Relaxed structures: Fm-3m Rb2Se(111) on Fm-3m ZrO2(111)

3 cells of Rb2Se(111) on 7 of ZrO2(111), with [1-21] along [2-31]; the film is strained by −2.9% and −2.9% in the plane and +2.9% along its normal. The learned potential PET-MAD placed the film on the substrate, for up to three pairs of terminations. DFT then relaxed up to 6 Å on each side of the interface, with the rest of the substrate held and the rest of the film rigid, and the same atoms of each slab alone.

The interface (98 O, 24 Rb, 12 Se and 49 Zr atoms), relaxed in r2SCAN+rVV10:
183
Lattice="-1.7963 9.3339 0 -7.1852 -6.2226 0 0 0 51.84" pbc="T T F"
O -7.182 -4.148 6.5
O -5.386 -1.037 6.5
O -1.793 -1.037 6.5
O -7.182 2.074 6.5
O -3.59 2.074 6.5
O -5.386 5.186 6.5
O -1.793 5.186 6.5
Zr -5.391 -3.12 7.294
Zr -7.187 -0.008 7.294
Zr -3.594 -0.008 7.294
Zr -5.391 3.103 7.294
Zr -1.798 3.103 7.294
Zr -3.594 6.214 7.294
Zr -1.798 9.326 7.294
O -7.183 -2.076 8.034
O -3.591 -2.076 8.034
O -5.387 1.035 8.034
O -1.794 1.035 8.034
O -7.183 4.146 8.034
O -3.591 4.146 8.034
O -1.794 7.258 8.034
O -5.388 -3.113 9.442
O -7.184 -0.002 9.442
O -3.592 -0.002 9.442
O -5.388 3.109 9.442
O -1.796 3.109 9.442
O -3.592 6.221 9.442
O -1.796 9.332 9.442
Zr -7.19 -2.076 10.188
Zr -3.597 -2.076 10.188
Zr -5.393 1.035 10.188
Zr -1.801 1.035 10.188
Zr -7.19 4.146 10.188
Zr -3.597 4.146 10.188
Zr -1.801 7.257 10.188
O -7.184 -4.15 10.916
O -5.388 -1.039 10.916
O -1.796 -1.039 10.916
O -7.184 2.073 10.916
O -3.592 2.072 10.916
O -5.388 5.184 10.916
O -1.796 5.184 10.916
O -7.185 -2.074 12.386
O -3.593 -2.074 12.386
O -5.389 1.037 12.386
O -1.796 1.037 12.386
O -7.185 4.148 12.386
O -3.593 4.148 12.386
O -1.796 7.26 12.386
Zr -7.185 -4.148 13.12
Zr -5.389 -1.037 13.12
Zr -1.796 -1.037 13.12
Zr -7.185 2.074 13.12
Zr -3.593 2.074 13.12
Zr -5.389 5.186 13.12
Zr -1.796 5.186 13.12
O -5.389 -3.111 13.853
O -7.185 0 13.853
O -3.593 0 13.853
O 0 0 13.853
O -5.389 3.111 13.853
O -1.796 3.111 13.853
O -3.593 6.223 13.853
O -7.185 -4.148 15.32
O -5.389 -1.037 15.32
O -1.796 -1.037 15.32
O -7.185 2.074 15.32
O -3.593 2.074 15.32
O -5.389 5.186 15.32
O -1.796 5.186 15.32
Zr -5.389 -3.111 16.053
Zr -7.185 0 16.053
Zr -3.593 0 16.053
Zr 0 0 16.053
Zr -5.389 3.111 16.053
Zr -1.796 3.111 16.053
Zr -3.593 6.223 16.053
O -7.185 -2.074 16.786
O -3.593 -2.074 16.786
O -5.389 1.037 16.786
O -1.796 1.037 16.786
O -7.185 4.148 16.786
O -3.593 4.148 16.786
O -1.796 7.26 16.786
O -5.389 -3.111 18.253
O -7.185 0 18.253
O -3.593 0 18.253
O 0 0 18.253
O -5.389 3.111 18.253
O -1.796 3.111 18.253
O -3.593 6.223 18.253
Zr -7.185 -2.074 18.986
Zr -3.593 -2.074 18.986
Zr -5.389 1.037 18.986
Zr -1.796 1.037 18.986
Zr -7.185 4.148 18.986
Zr -3.593 4.148 18.986
Zr -1.796 7.26 18.986
O -7.185 -4.148 19.72
O -5.389 -1.037 19.72
O -1.796 -1.037 19.72
O -7.185 2.074 19.72
O -3.593 2.074 19.72
O -5.389 5.186 19.72
O -1.796 5.186 19.72
O -7.184 -2.079 21.193
O -3.588 -2.078 21.201
O -5.394 1.035 21.201
O -1.796 1.042 21.202
O -7.185 4.149 21.201
O -3.597 4.149 21.195
O -1.792 7.263 21.194
Zr -7.188 -4.14 21.924
Zr -5.384 -1.03 21.936
Zr -1.804 -1.037 21.936
Zr -7.192 2.068 21.923
Zr -3.588 2.066 21.936
Zr -5.38 5.184 21.923
Zr -1.796 5.185 21.931
O -5.387 -3.108 22.67
O -7.194 -0.018 22.674
O -3.593 -0.002 22.675
O -0.003 0.003 22.67
O -5.388 3.106 22.67
O -1.805 3.129 22.674
O -3.571 6.223 22.673
O -7.204 -4.132 24.069
O -5.388 -1.021 24.088
O -1.809 -1.043 24.085
O -7.193 2.048 24.067
O -3.576 2.063 24.083
O -5.364 5.195 24.065
O -1.795 5.185 24.122
Zr -7.181 -6.213 24.795
Zr -5.382 -3.119 24.793
Zr -7.183 0 24.823
Zr -5.397 3.109 24.791
Zr -1.799 3.11 24.826
Zr -3.595 6.227 24.824
Zr -3.593 0.001 24.863
O -7.181 4.149 25.532
O -7.147 -2.083 25.624
O -3.601 -2.087 25.611
O -1.781 1.03 25.616
O -5.39 1.058 25.611
O -3.622 4.115 25.619
O -1.81 7.298 25.624
Rb -6.071 -2.094 28.501
Rb -4.249 3.075 28.486
Rb -2.481 8.252 28.489
Se -3.667 -0.031 29.666
Se -7.261 4.113 29.694
Se -1.874 5.151 29.679
Rb -6.66 1.009 30.935
Rb -1.27 2.035 30.935
Rb -4.871 6.188 30.934
Rb -3.667 -0.033 33.191
Rb -7.26 4.116 33.191
Rb -1.871 5.153 33.191
Se -6.662 1.003 34.424
Se -1.273 2.041 34.424
Se -4.866 6.189 34.424
Rb -6.064 -2.106 35.658
Rb -4.268 3.079 35.658
Rb -2.471 8.264 35.658
Rb -6.661 1.004 37.94
Rb -1.272 2.042 37.94
Rb -4.865 6.19 37.94
Se -6.064 -2.108 39.172
Se -4.267 3.078 39.172
Se -2.471 8.263 39.172
Rb -3.669 -0.032 40.406
Rb -7.261 4.116 40.406
Rb -1.873 5.153 40.406
Rb -6.068 -2.107 42.662
Rb -4.271 3.078 42.662
Rb -2.475 8.264 42.662
Se -3.681 -0.032 43.95
Se -7.274 4.116 43.95
Se -1.885 5.153 43.95
Rb -6.672 1.004 45.244
Rb -1.283 2.041 45.244
Rb -4.875 6.19 45.244

The strained slab of Fm-3m Rb2Se(111) alone (24 Rb and 12 Se atoms), relaxed in r2SCAN+rVV10:
36
Lattice="-1.7963 9.3339 0 -7.1852 -6.2226 0 0 0 30.24" pbc="T T F"
Rb -6.064 -2.099 6.742
Rb -4.267 3.087 6.742
Rb -2.471 8.272 6.742
Se -3.669 -0.025 7.983
Se -7.261 4.124 7.983
Se -1.872 5.161 7.983
Rb -6.662 1.011 9.256
Rb -1.273 2.049 9.256
Rb -4.866 6.197 9.256
Rb -3.664 -0.028 11.515
Rb -7.256 4.121 11.515
Rb -1.868 5.158 11.515
Se -6.659 1.008 12.748
Se -1.27 2.046 12.748
Se -4.863 6.194 12.748
Rb -6.06 -2.101 13.981
Rb -4.264 3.084 13.981
Rb -2.468 8.269 13.981
Rb -6.658 1.009 16.263
Rb -1.269 2.046 16.263
Rb -4.861 6.195 16.263
Se -6.06 -2.103 17.496
Se -4.264 3.083 17.496
Se -2.467 8.268 17.496
Rb -3.665 -0.027 18.73
Rb -7.258 4.121 18.73
Rb -1.869 5.158 18.73
Rb -6.064 -2.102 20.986
Rb -4.268 3.083 20.986
Rb -2.471 8.269 20.986
Se -3.677 -0.027 22.273
Se -7.27 4.121 22.273
Se -1.881 5.158 22.273
Rb -6.668 1.009 23.568
Rb -1.279 2.046 23.568
Rb -4.872 6.195 23.568
